Relaxed structures from a DFT study of B in place of Ga at the 180° domain wall on (21-30) in wurtzite GaN

They can include metastable forms and reference structures, such as a clean host or a free molecule. Learned potentials proposed many of the starting structures, and made any amorphous part.

The defect with the wall at one place (BGa107N108), relaxed in r2SCAN+rVV10:
216
Lattice="10.3488 0 0 0 8.4054 0 -0.0001 2.9988 28.1843" pbc="T T T"
N 2.78 0.244 0.378
N 7.957 0.241 0.372
Ga 4.756 0.261 0.386
Ga 9.934 0.261 0.374
N 0.191 2.034 0.729
Ga 2.168 2.015 0.735
N 5.369 2.032 0.735
Ga 7.346 2.012 0.733
N 2.776 5.656 1.432
Ga 4.756 5.661 1.444
N 7.951 5.654 1.429
Ga 9.932 5.661 1.438
Ga 2.148 7.444 1.74
Ga 7.324 7.443 1.738
N 0.207 7.455 1.746
N 5.383 7.454 1.753
N 2.791 2.65 2.45
Ga 4.734 2.649 2.445
N 7.965 2.649 2.448
Ga 9.909 2.649 2.442
N 0.204 4.444 2.797
Ga 2.149 4.449 2.789
N 5.379 4.444 2.799
Ga 7.324 4.448 2.788
N 7.96 8.05 3.483
N 2.785 8.051 3.485
Ga 4.735 8.055 3.492
Ga 9.909 8.055 3.49
Ga 2.149 1.445 3.839
N 5.373 1.45 3.839
Ga 7.324 1.444 3.838
N 0.199 1.45 3.838
N 2.786 5.046 4.531
Ga 4.735 5.047 4.536
N 7.961 5.045 4.529
Ga 9.909 5.047 4.535
Ga 2.15 6.85 4.875
Ga 7.326 6.849 4.875
N 0.199 6.851 4.877
N 5.374 6.85 4.877
N 2.786 2.046 5.576
Ga 4.738 2.046 5.578
N 7.961 2.045 5.575
Ga 9.912 2.046 5.578
Ga 2.147 3.849 5.918
N 5.373 3.85 5.923
Ga 7.322 3.848 5.917
N 0.199 3.85 5.924
N 2.786 7.446 6.614
N 7.961 7.445 6.614
Ga 4.736 7.45 6.614
Ga 9.911 7.45 6.617
N 0.198 0.846 6.97
Ga 2.147 0.841 6.96
N 5.373 0.845 6.967
Ga 7.321 0.84 6.96
Ga 4.736 4.447 7.664
Ga 9.91 4.448 7.667
N 2.791 4.452 7.655
N 7.966 4.451 7.653
N 0.203 6.246 8.011
Ga 2.147 6.247 8.01
N 5.378 6.246 8.004
Ga 7.322 6.245 8.011
N 2.794 1.444 8.699
N 7.969 1.441 8.699
Ga 4.735 1.452 8.711
Ga 9.91 1.453 8.715
N 0.186 3.242 9.028
Ga 2.167 3.236 9.011
N 5.363 3.24 9.02
Ga 7.344 3.234 9.01
N 2.779 6.863 9.721
Ga 4.756 6.881 9.719
N 7.957 6.859 9.723
Ga 9.934 6.88 9.73
Ga 2.168 8.636 10.066
Ga 7.346 8.633 10.065
N 0.192 8.654 10.079
N 5.37 8.652 10.071
N 2.235 3.846 10.857
N 7.411 3.844 10.857
Ga 0.26 3.864 10.875
Ga 5.434 3.862 10.863
Ga 2.844 5.617 11.215
N 4.823 5.635 11.211
Ga 8.021 5.614 11.219
N 9.998 5.637 11.235
Ga 0.262 9.264 11.927
N 2.241 9.258 11.908
Ga 5.435 9.261 11.917
N 7.416 9.255 11.907
Ga 2.868 2.639 12.217
N 4.808 2.648 12.226
Ga 8.044 2.638 12.218
N 9.985 2.651 12.243
Ga 5.458 6.25 12.922
N 7.403 6.25 12.935
N 2.223 6.251 12.93
Ga 0.28 6.25 12.955
Ga 2.866 8.05 13.265
N 4.811 8.045 13.272
Ga 8.044 8.051 13.268
N 9.988 8.054 13.291
N 2.231 3.247 13.959
Ga 5.457 3.249 13.963
N 7.404 3.245 13.958
Ga 0.284 3.254 13.985
Ga 2.867 5.044 14.316
N 4.818 5.048 14.312
Ga 8.042 5.04 14.324
N 9.992 5.045 14.367
Ga 5.457 8.65 15.006
Ga 0.28 8.664 15.03
N 2.229 8.651 15.003
N 7.405 8.652 15.007
Ga 2.865 2.048 15.348
N 4.818 2.046 15.347
Ga 8.04 2.052 15.352
N 9.992 2.075 15.39
N 2.221 5.647 16.042
Ga 0.279 5.639 16.12
Ga 5.448 5.632 16.054
N 7.412 5.628 16.064
Ga 2.87 7.444 16.38
N 4.821 7.441 16.382
Ga 8.034 7.442 16.385
N 9.979 7.442 16.386
N 2.22 2.636 17.082
Ga 0.278 2.664 17.145
Ga 5.449 2.656 17.082
N 7.414 2.662 17.087
N 4.756 4.443 17.432
Ga 2.789 4.449 17.452
Ga 8.091 4.454 17.47
N 10.074 4.513 17.672
Ga 0.279 7.97 18.125
N 2.222 8.04 18.107
Ga 5.447 8.028 18.123
N 7.409 8.025 18.13
Ga 2.869 9.834 18.454
N 4.822 9.838 18.454
Ga 8.034 9.833 18.458
N 9.981 9.788 18.463
B 0.275 5.033 19.143
N 1.948 5.042 19.145
Ga 5.428 5.043 19.144
N 7.357 5.045 19.144
N 10.071 6.579 19.438
Ga 2.789 6.804 19.483
N 4.755 6.824 19.486
Ga 8.09 6.79 19.479
Ga 0.279 10.498 20.14
N 2.221 10.448 20.175
Ga 5.448 10.467 20.181
N 7.411 10.477 20.181
N 10.073 4.006 20.32
Ga 2.79 3.864 20.496
N 4.756 3.851 20.511
Ga 8.09 3.876 20.482
Ga 0.277 7.402 21.166
N 2.219 7.446 21.218
Ga 5.449 7.441 21.198
N 7.413 7.442 21.189
Ga 8.04 9.248 21.545
N 9.993 9.245 21.505
Ga 2.864 9.245 21.552
N 4.819 9.245 21.554
Ga 5.447 4.443 22.232
N 7.411 4.444 22.221
Ga 0.279 4.478 22.171
N 2.221 4.454 22.248
Ga 2.869 6.249 22.598
N 4.821 6.246 22.596
Ga 8.033 6.249 22.592
N 9.98 6.257 22.588
Ga 0.278 9.84 23.258
N 2.228 9.847 23.286
Ga 5.452 9.846 23.29
N 7.404 9.845 23.284
Ga 2.865 3.246 23.62
N 4.817 3.247 23.627
Ga 8.043 3.245 23.609
N 9.993 3.254 23.564
N 2.229 6.846 24.33
Ga 5.453 6.849 24.329
N 7.401 6.845 24.327
Ga 0.28 6.851 24.317
Ga 2.868 8.646 24.671
N 4.816 8.648 24.68
Ga 8.044 8.644 24.668
N 9.992 8.653 24.663
Ga 0.277 3.845 25.332
N 7.401 3.848 25.349
N 2.221 3.849 25.355
Ga 5.455 3.844 25.367
Ga 2.867 5.642 25.718
N 4.811 5.641 25.715
Ga 8.044 5.642 25.715
N 9.987 5.641 25.701
N 2.22 9.247 26.409
N 7.394 9.245 26.405
Ga 0.28 9.258 26.41
Ga 5.454 9.256 26.421
Ga 2.844 11.04 26.715
N 4.826 11.044 26.727
Ga 8.021 11.038 26.708
N 10 11.049 26.705
Ga 0.259 6.277 27.418
N 2.235 6.26 27.427
Ga 5.433 6.278 27.427
N 7.411 6.258 27.425
Ga 2.845 8.034 27.773
N 4.822 8.05 27.782
Ga 8.021 8.032 27.77
N 9.997 8.051 27.772

The defect with the wall at one place (BGa107N108), relaxed in r2SCAN+rVV10:
216
Lattice="10.3488 0 0 0 8.4054 0 -0.0001 2.9988 28.1843" pbc="T T T"
N 2.777 0.243 0.406
N 7.953 0.245 0.407
Ga 4.754 0.261 0.412
Ga 9.928 0.264 0.424
N 0.19 2.036 0.784
Ga 2.167 2.013 0.768
N 5.365 2.034 0.761
Ga 7.344 2.017 0.764
N 2.772 5.655 1.457
Ga 4.753 5.661 1.466
N 7.947 5.657 1.457
Ga 9.926 5.663 1.477
Ga 2.144 7.443 1.768
Ga 7.32 7.444 1.767
N 0.204 7.456 1.793
N 5.38 7.452 1.775
N 2.786 2.649 2.484
Ga 4.731 2.649 2.472
Ga 9.909 2.65 2.505
N 7.965 2.65 2.48
N 5.378 4.444 2.821
Ga 7.323 4.45 2.815
N 0.201 4.453 2.841
Ga 2.145 4.451 2.818
N 2.785 8.05 3.508
Ga 4.733 8.054 3.513
N 7.958 8.052 3.509
Ga 9.906 8.059 3.535
N 0.198 1.445 3.916
Ga 2.148 1.44 3.874
N 5.371 1.447 3.862
Ga 7.323 1.443 3.866
Ga 4.734 5.049 4.556
N 2.785 5.051 4.556
N 7.961 5.051 4.552
Ga 9.91 5.063 4.58
N 0.198 6.88 4.939
Ga 2.15 6.857 4.902
N 5.372 6.851 4.897
Ga 7.325 6.853 4.898
N 2.778 2.027 5.613
Ga 4.742 2.031 5.604
N 7.969 2.047 5.592
Ga 9.911 2.039 5.67
N 0.211 3.842 5.936
Ga 2.156 3.841 5.935
N 5.37 3.84 5.932
Ga 7.321 3.844 5.93
N 7.97 7.441 6.632
N 2.776 7.467 6.637
Ga 4.741 7.461 6.632
Ga 9.912 7.469 6.695
N 5.434 0.843 6.982
Ga 7.402 0.849 7.002
Ga 2.099 0.854 7.019
N 0.116 0.913 7.221
N 2.782 4.425 7.679
Ga 4.743 4.428 7.673
N 7.969 4.439 7.657
Ga 9.912 4.37 7.675
N 0.209 6.188 8.013
Ga 2.157 6.232 8.008
N 5.368 6.238 8.003
Ga 7.321 6.234 8.004
N 2.833 1.444 8.694
Ga 4.763 1.442 8.694
N 8.243 1.441 8.694
B 9.915 1.433 8.693
N 0.119 2.978 8.987
Ga 2.1 3.19 9.028
N 5.435 3.224 9.036
Ga 7.402 3.204 9.033
N 7.969 6.848 9.725
N 2.78 6.877 9.731
Ga 4.743 6.867 9.731
Ga 9.911 6.898 9.689
N 0.117 8.811 9.87
Ga 2.1 8.681 10.031
Ga 7.4 8.669 10.045
N 5.434 8.656 10.061
N 2.777 3.841 10.738
Ga 4.742 3.84 10.747
Ga 9.914 3.802 10.716
N 7.971 3.846 10.767
N 0.197 5.645 11.054
Ga 2.15 5.647 11.095
N 5.372 5.644 11.104
Ga 7.326 5.645 11.102
Ga 9.911 9.283 11.721
N 2.779 9.249 11.771
Ga 4.742 9.248 11.781
N 7.969 9.259 11.798
Ga 2.156 2.648 12.142
N 5.369 2.646 12.146
Ga 7.32 2.648 12.148
N 0.209 2.656 12.138
N 2.785 6.244 12.833
Ga 4.737 6.245 12.839
N 7.961 6.247 12.836
Ga 9.912 6.24 12.807
N 0.196 8.059 13.114
Ga 2.147 8.05 13.158
N 5.372 8.051 13.176
Ga 7.324 8.051 13.169
N 2.787 3.244 13.876
Ga 4.736 3.248 13.878
N 7.959 3.245 13.879
Ga 9.909 3.251 13.866
Ga 2.145 5.043 14.217
N 5.373 5.047 14.229
Ga 7.321 5.045 14.22
N 0.196 5.053 14.212
Ga 4.734 8.649 14.916
Ga 9.911 8.649 14.881
N 2.787 8.653 14.898
N 7.967 8.654 14.905
N 0.201 2.04 15.25
Ga 2.144 2.041 15.264
N 5.376 2.04 15.264
Ga 7.32 2.041 15.268
N 2.793 5.644 15.955
N 7.968 5.647 15.958
Ga 4.734 5.655 15.97
Ga 9.908 5.657 15.958
N 0.187 7.448 16.254
Ga 2.167 7.437 16.257
N 5.361 7.444 16.276
Ga 7.343 7.44 16.264
N 2.776 2.657 16.975
Ga 4.754 2.677 16.976
N 7.951 2.66 16.977
Ga 9.928 2.676 16.967
N 0.19 4.45 17.322
Ga 2.166 4.431 17.319
N 5.365 4.449 17.331
Ga 7.341 4.433 17.322
N 2.229 8.044 18.106
N 7.406 8.047 18.112
Ga 0.253 8.064 18.107
Ga 5.43 8.064 18.12
Ga 2.84 9.815 18.467
N 4.818 9.835 18.468
Ga 8.018 9.818 18.468
N 9.995 9.836 18.463
Ga 0.254 5.058 19.171
N 2.235 5.052 19.163
Ga 5.43 5.059 19.177
N 7.41 5.054 19.166
Ga 2.862 6.841 19.471
Ga 8.038 6.842 19.473
N 4.803 6.851 19.486
N 9.979 6.852 19.48
Ga 0.277 10.451 20.175
N 2.221 10.452 20.182
Ga 5.451 10.452 20.178
N 7.395 10.453 20.183
Ga 2.862 3.845 20.521
N 4.807 3.841 20.533
Ga 8.037 3.846 20.523
N 9.982 3.842 20.53
N 2.225 7.448 21.217
N 7.4 7.448 21.218
Ga 0.277 7.453 21.223
Ga 5.451 7.453 21.226
Ga 2.862 9.247 21.572
Ga 8.037 9.248 21.572
N 4.812 9.253 21.573
N 9.987 9.253 21.572
Ga 0.276 4.445 22.269
N 2.225 4.443 22.263
Ga 5.451 4.445 22.269
N 7.4 4.444 22.264
Ga 2.86 6.247 22.608
N 4.812 6.248 22.611
Ga 8.035 6.248 22.609
N 9.987 6.249 22.611
Ga 0.273 9.849 23.311
N 2.225 9.848 23.309
Ga 5.448 9.849 23.311
N 7.399 9.849 23.309
Ga 2.863 3.246 23.65
N 4.812 3.248 23.656
Ga 8.038 3.247 23.651
N 9.987 3.248 23.658
N 2.225 6.842 24.348
Ga 5.449 6.848 24.348
N 7.4 6.843 24.348
Ga 0.275 6.848 24.35
Ga 2.865 8.643 24.693
N 4.813 8.648 24.701
Ga 8.039 8.644 24.694
N 9.988 8.649 24.703
Ga 0.276 3.845 25.4
N 2.22 3.849 25.387
Ga 5.45 3.845 25.397
N 7.396 3.85 25.388
Ga 2.864 5.643 25.744
N 4.808 5.644 25.738
Ga 8.04 5.644 25.744
N 9.984 5.644 25.744
N 2.217 9.245 26.433
N 7.393 9.247 26.433
Ga 0.277 9.256 26.448
Ga 5.451 9.255 26.444
Ga 2.842 11.037 26.743
Ga 8.02 11.039 26.745
N 4.823 11.043 26.754
N 10.001 11.045 26.762
Ga 0.253 6.277 27.464
N 2.23 6.257 27.457
Ga 5.431 6.279 27.452
N 7.408 6.261 27.455
Ga 2.841 8.031 27.799
N 4.817 8.05 27.805
Ga 8.019 8.034 27.799
N 9.995 8.052 27.813

The defect with the wall at one place (BGa107N108), relaxed in r2SCAN+rVV10:
216
Lattice="10.3488 0 0 0 8.4054 0 -0.0001 2.9988 28.1843" pbc="T T T"
N 2.78 0.242 0.391
N 7.955 0.242 0.39
Ga 4.756 0.26 0.399
Ga 9.931 0.26 0.399
N 0.191 2.034 0.746
Ga 2.169 2.014 0.747
N 5.367 2.033 0.745
Ga 7.344 2.014 0.746
N 2.774 5.655 1.444
N 7.949 5.655 1.443
Ga 4.755 5.661 1.455
Ga 9.93 5.661 1.458
Ga 2.147 7.443 1.754
Ga 7.322 7.443 1.752
N 0.206 7.454 1.768
N 5.381 7.453 1.765
N 2.789 2.649 2.462
Ga 4.733 2.649 2.456
N 7.964 2.649 2.461
Ga 9.907 2.649 2.459
N 0.202 4.444 2.818
Ga 2.147 4.448 2.803
N 5.377 4.444 2.812
Ga 7.322 4.448 2.802
N 2.783 8.051 3.498
Ga 4.732 8.056 3.504
N 7.958 8.051 3.497
Ga 9.906 8.056 3.508
Ga 2.146 1.445 3.852
Ga 7.321 1.445 3.85
N 0.196 1.452 3.857
N 5.371 1.45 3.851
N 2.782 5.045 4.545
Ga 4.732 5.046 4.549
N 7.958 5.044 4.544
Ga 9.907 5.046 4.559
Ga 2.147 6.85 4.887
N 5.371 6.85 4.887
Ga 7.322 6.849 4.885
N 0.196 6.851 4.894
N 2.782 2.047 5.589
Ga 4.734 2.047 5.589
N 7.957 2.046 5.586
Ga 9.908 2.048 5.597
Ga 2.143 3.849 5.935
Ga 7.319 3.849 5.932
N 5.369 3.85 5.937
N 0.193 3.852 5.956
N 2.782 7.446 6.625
N 7.957 7.445 6.623
Ga 4.731 7.451 6.622
Ga 9.906 7.452 6.631
N 0.195 0.847 6.988
Ga 2.143 0.841 6.973
N 5.366 0.845 6.977
Ga 7.315 0.839 6.967
Ga 4.729 4.447 7.679
Ga 9.906 4.449 7.706
N 2.782 4.45 7.673
N 7.962 4.451 7.67
Ga 2.143 6.249 8.021
N 5.374 6.246 8.009
Ga 7.317 6.247 8.018
N 0.199 6.255 8.028
N 2.785 1.445 8.713
N 7.964 1.439 8.7
Ga 4.728 1.454 8.721
Ga 9.902 1.454 8.732
Ga 2.151 3.234 9.03
N 5.363 3.238 9.032
Ga 7.342 3.228 9.021
N 0.168 3.237 9.082
N 2.778 6.872 9.727
Ga 4.757 6.888 9.722
N 7.949 6.863 9.727
Ga 9.928 6.895 9.745
Ga 2.153 8.641 10.081
Ga 7.346 8.639 10.07
N 0.173 8.679 10.121
N 5.371 8.657 10.079
Ga 0.268 3.848 10.949
N 2.232 3.847 10.866
Ga 5.428 3.845 10.877
N 7.423 3.817 10.874
Ga 2.853 5.614 11.205
N 4.832 5.627 11.2
Ga 8.014 5.602 11.205
N 9.986 5.622 11.208
N 2.236 9.25 11.919
Ga 5.433 9.274 11.92
N 7.435 9.272 11.908
Ga 0.268 9.284 11.988
Ga 2.797 2.644 12.249
N 4.753 2.645 12.235
Ga 8.097 2.644 12.256
N 10.071 2.714 12.478
Ga 0.285 6.174 12.921
N 2.222 6.245 12.911
Ga 5.455 6.231 12.917
N 7.408 6.226 12.929
Ga 8.04 8.031 13.249
Ga 2.876 8.033 13.255
N 4.823 8.033 13.258
N 9.982 7.983 13.268
N 1.953 3.244 13.948
Ga 5.437 3.247 13.949
N 7.363 3.244 13.939
B 0.282 3.239 13.952
N 10.077 4.78 14.24
Ga 2.794 5.003 14.286
N 4.76 5.027 14.285
Ga 8.096 4.987 14.278
Ga 0.286 8.697 14.946
N 2.227 8.646 14.978
Ga 5.456 8.666 14.985
N 7.417 8.674 14.979
N 10.079 2.206 15.122
Ga 2.794 2.064 15.296
N 4.761 2.051 15.31
Ga 8.094 2.075 15.279
Ga 0.281 5.601 15.967
N 2.224 5.647 16.019
Ga 5.453 5.64 15.997
N 7.418 5.641 15.987
Ga 8.044 7.447 16.344
N 9.997 7.443 16.306
Ga 2.869 7.445 16.354
N 4.823 7.444 16.354
Ga 5.452 2.643 17.032
N 7.416 2.643 17.021
Ga 0.283 2.678 16.974
N 2.225 2.653 17.051
Ga 2.873 4.448 17.399
N 4.825 4.446 17.395
Ga 8.037 4.448 17.391
N 9.984 4.457 17.389
Ga 0.283 8.04 18.057
N 2.232 8.047 18.086
Ga 5.458 8.045 18.088
N 7.408 8.044 18.082
N 4.821 9.85 18.427
Ga 8.044 9.849 18.413
Ga 2.867 9.85 18.425
N 9.996 9.857 18.366
Ga 0.283 5.049 19.118
N 2.232 5.047 19.13
Ga 5.456 5.046 19.13
N 7.404 5.046 19.126
Ga 2.868 6.849 19.475
N 4.818 6.848 19.477
Ga 8.044 6.848 19.471
N 9.994 6.854 19.462
Ga 0.279 10.449 20.13
N 2.229 10.447 20.161
Ga 5.457 10.448 20.163
N 7.41 10.447 20.154
Ga 2.868 3.843 20.514
N 4.818 3.844 20.515
Ga 8.044 3.844 20.51
N 9.994 3.844 20.503
Ga 0.281 7.45 21.2
N 2.231 7.447 21.21
Ga 5.456 7.448 21.211
N 7.406 7.447 21.207
Ga 8.044 9.25 21.549
N 9.994 9.255 21.536
Ga 2.867 9.25 21.553
N 4.819 9.251 21.555
Ga 0.281 4.442 22.242
N 2.231 4.444 22.249
N 7.406 4.443 22.246
Ga 5.455 4.444 22.25
Ga 2.868 6.246 22.598
N 4.818 6.246 22.599
Ga 8.043 6.246 22.596
N 9.994 6.247 22.591
Ga 0.279 9.85 23.283
N 2.23 9.848 23.291
Ga 5.454 9.848 23.294
N 7.406 9.848 23.288
Ga 2.869 3.245 23.635
N 4.818 3.247 23.64
Ga 8.044 3.245 23.633
N 9.993 3.247 23.635
Ga 0.281 6.848 24.328
N 2.231 6.843 24.333
Ga 5.456 6.848 24.333
N 7.405 6.843 24.332
Ga 2.869 8.643 24.676
N 4.819 8.648 24.684
Ga 8.045 8.643 24.674
N 9.994 8.649 24.677
Ga 0.281 3.844 25.378
N 2.225 3.849 25.371
Ga 5.455 3.845 25.381
N 7.4 3.849 25.369
Ga 2.869 5.643 25.728
N 4.813 5.643 25.723
Ga 8.045 5.643 25.727
N 9.988 5.644 25.72
N 2.221 9.245 26.416
N 7.397 9.245 26.415
Ga 0.28 9.255 26.425
Ga 5.455 9.255 26.429
Ga 2.847 11.037 26.727
N 4.828 11.043 26.739
Ga 8.022 11.037 26.726
N 10.003 11.043 26.738
Ga 0.259 6.279 27.436
N 2.236 6.259 27.439
Ga 5.433 6.279 27.437
N 7.411 6.26 27.438
Ga 2.845 8.033 27.784
Ga 8.021 8.033 27.783
N 4.822 8.051 27.792
N 9.998 8.052 27.791

The defect with the wall at one place (BGa107N108), relaxed in r2SCAN+rVV10:
216
Lattice="10.3488 0 0 0 8.4054 0 -0.0001 2.9988 28.1843" pbc="T T T"
N 2.782 0.242 0.391
N 7.957 0.241 0.391
Ga 4.758 0.259 0.399
Ga 9.933 0.26 0.399
N 0.193 2.034 0.746
Ga 2.171 2.014 0.746
N 5.369 2.033 0.745
Ga 7.346 2.013 0.746
N 2.776 5.655 1.444
N 7.952 5.654 1.445
Ga 4.757 5.66 1.456
Ga 9.932 5.66 1.458
Ga 2.149 7.443 1.754
Ga 7.324 7.442 1.754
N 0.208 7.453 1.768
N 5.383 7.452 1.766
N 2.792 2.65 2.461
Ga 4.735 2.649 2.455
N 7.966 2.649 2.461
Ga 9.91 2.649 2.458
N 0.204 4.444 2.819
Ga 2.15 4.448 2.804
N 5.38 4.443 2.814
Ga 7.325 4.447 2.805
N 7.961 8.05 3.499
N 2.787 8.051 3.498
Ga 4.735 8.054 3.505
Ga 9.91 8.055 3.508
Ga 2.149 1.445 3.85
N 5.375 1.449 3.849
Ga 7.324 1.445 3.85
N 0.2 1.451 3.854
N 2.787 5.045 4.545
N 7.961 5.043 4.549
Ga 4.736 5.046 4.551
Ga 9.91 5.047 4.559
N 5.375 6.85 4.89
Ga 7.326 6.848 4.889
N 0.2 6.851 4.895
Ga 2.151 6.85 4.887
N 2.786 2.048 5.585
Ga 4.737 2.046 5.586
N 7.962 2.045 5.585
Ga 9.912 2.048 5.593
Ga 2.149 3.849 5.936
N 5.375 3.847 5.939
Ga 7.327 3.846 5.942
N 0.198 3.851 5.956
N 2.787 7.45 6.625
Ga 4.738 7.448 6.629
N 7.961 7.446 6.629
Ga 9.912 7.45 6.635
N 0.199 0.85 6.984
Ga 2.148 0.846 6.971
N 5.372 0.846 6.974
Ga 7.32 0.844 6.969
N 2.788 4.447 7.672
Ga 4.74 4.446 7.675
N 7.961 4.44 7.683
Ga 9.91 4.452 7.7
Ga 2.147 6.249 8.011
N 5.373 6.248 8.018
Ga 7.321 6.242 8.015
N 0.199 6.259 8.032
Ga 4.736 1.443 8.716
N 7.963 1.445 8.702
N 2.79 1.451 8.707
Ga 9.906 1.45 8.724
N 0.201 3.24 9.097
Ga 2.142 3.244 9.057
N 5.382 3.239 9.067
Ga 7.331 3.236 9.081
N 2.796 6.862 9.745
N 7.966 6.84 9.755
Ga 4.739 6.855 9.763
Ga 9.904 6.872 9.776
Ga 2.151 8.649 10.066
N 5.368 8.641 10.071
Ga 7.345 8.636 10.061
N 0.166 8.673 10.11
N 8 3.831 10.793
N 2.759 3.87 10.765
Ga 4.729 3.867 10.774
Ga 9.975 3.867 10.847
Ga 2.166 5.648 11.098
N 5.377 5.631 11.11
Ga 7.356 5.607 11.112
N 0.196 5.654 11.11
N 2.222 9.248 11.906
Ga 5.425 9.278 11.906
N 7.422 9.261 11.901
Ga 0.259 9.294 11.973
Ga 2.749 2.635 12.27
N 4.745 2.621 12.263
Ga 8.068 2.61 12.299
N 10.075 2.709 12.491
N 2.236 6.254 12.939
Ga 0.261 6.185 12.966
Ga 5.428 6.237 12.956
N 7.424 6.227 12.954
Ga 2.873 8.033 13.246
Ga 8.035 8.022 13.245
N 4.816 8.037 13.253
N 9.973 7.993 13.261
B 0.277 3.235 13.935
Ga 5.428 3.243 13.941
N 7.351 3.247 13.948
N 1.94 3.251 13.945
N 10.065 4.778 14.237
Ga 2.792 5.007 14.28
N 4.752 5.019 14.289
Ga 8.092 4.989 14.273
Ga 0.282 8.702 14.942
N 2.223 8.652 14.973
Ga 5.452 8.67 14.983
N 7.412 8.676 14.976
N 10.073 2.207 15.123
Ga 2.792 2.065 15.297
N 4.758 2.052 15.314
Ga 8.09 2.073 15.286
Ga 0.279 5.601 15.97
N 2.22 5.645 16.018
Ga 5.452 5.639 16.001
N 7.415 5.639 15.989
Ga 2.863 7.446 16.348
Ga 8.039 7.447 16.34
N 9.993 7.444 16.301
N 4.819 7.443 16.35
Ga 5.449 2.643 17.034
N 7.412 2.644 17.024
Ga 0.28 2.678 16.972
N 2.222 2.655 17.049
Ga 2.869 4.45 17.398
N 4.821 4.446 17.396
Ga 8.034 4.449 17.393
N 9.981 4.456 17.389
Ga 0.28 8.04 18.054
N 2.229 8.047 18.082
Ga 5.454 8.045 18.085
N 7.405 8.043 18.08
N 4.818 9.849 18.428
Ga 8.041 9.849 18.415
Ga 2.864 9.85 18.423
N 9.994 9.857 18.366
Ga 0.28 5.049 19.119
N 2.23 5.048 19.13
Ga 5.453 5.046 19.131
N 7.402 5.046 19.127
N 4.816 6.848 19.476
Ga 8.042 6.849 19.47
Ga 2.866 6.85 19.473
N 9.992 6.854 19.46
Ga 0.277 10.448 20.13
N 2.227 10.447 20.16
Ga 5.455 10.448 20.163
N 7.407 10.447 20.155
Ga 2.866 3.843 20.514
N 4.816 3.844 20.516
Ga 8.042 3.844 20.51
N 9.992 3.844 20.503
Ga 0.28 7.45 21.199
N 2.229 7.448 21.209
Ga 5.454 7.448 21.21
N 7.404 7.447 21.206
Ga 8.042 9.25 21.549
N 9.993 9.255 21.536
Ga 2.865 9.251 21.552
N 4.817 9.251 21.556
Ga 0.279 4.442 22.242
N 2.229 4.444 22.249
N 7.405 4.443 22.246
Ga 5.454 4.443 22.251
Ga 2.866 6.246 22.596
N 4.817 6.246 22.599
Ga 8.042 6.246 22.595
N 9.992 6.247 22.59
Ga 0.278 9.849 23.283
N 2.229 9.848 23.291
Ga 5.453 9.848 23.294
N 7.405 9.847 23.289
Ga 2.869 3.245 23.635
N 4.818 3.246 23.641
Ga 8.044 3.245 23.634
N 9.992 3.247 23.635
Ga 0.28 6.847 24.328
N 2.23 6.843 24.333
Ga 5.455 6.848 24.333
N 7.405 6.842 24.332
Ga 2.869 8.643 24.676
N 4.818 8.648 24.685
Ga 8.045 8.643 24.675
N 9.993 8.649 24.677
Ga 0.28 3.844 25.378
N 2.225 3.849 25.371
Ga 5.455 3.844 25.381
N 7.4 3.848 25.37
Ga 2.87 5.643 25.727
N 4.813 5.643 25.723
Ga 8.045 5.643 25.727
N 9.988 5.644 25.719
N 2.222 9.244 26.416
N 7.397 9.244 26.416
Ga 0.281 9.255 26.425
Ga 5.456 9.255 26.429
Ga 2.848 11.037 26.728
N 4.829 11.042 26.74
Ga 8.023 11.037 26.727
N 10.003 11.043 26.738
Ga 0.26 6.279 27.436
N 2.237 6.26 27.438
Ga 5.435 6.279 27.437
N 7.412 6.259 27.438
Ga 2.847 8.033 27.784
Ga 8.022 8.032 27.784
N 4.823 8.05 27.793
N 9.998 8.051 27.792
